Relaxed crystal structures

LuTiF6 (Fm-3m), relaxed in r2SCAN:
{"group": "Fm-3m", "cell": {"a": 8.203}, "sites": [["Lu", "4a", 0, 0, 0], ["Ti", "4b", 0.5, 0.5, 0.5], ["F", "24e", 0.2597, 0, 0]]}

YbZrF6 (Fm-3m), relaxed in r2SCAN:
{"group": "Fm-3m", "cell": {"a": 8.597}, "sites": [["Yb", "4a", 0, 0, 0], ["Zr", "4b", 0.5, 0.5, 0.5], ["F", "24e", 0.264, 0, 0]]}

LaScF6 (Fm-3m), relaxed in r2SCAN+U:
{"group": "Fm-3m", "cell": {"a": 8.71}, "sites": [["La", "4a", 0, 0, 0], ["Sc", "4b", 0.5, 0.5, 0.5], ["F", "24e", 0.2682, 0, 0]]}

SrZrF6 (Fm-3m), relaxed in r2SCAN:
{"group": "Fm-3m", "cell": {"a": 8.864}, "sites": [["Sr", "4a", 0, 0, 0], ["Zr", "4b", 0.5, 0.5, 0.5], ["F", "24e", 0.2726, 0, 0]]}
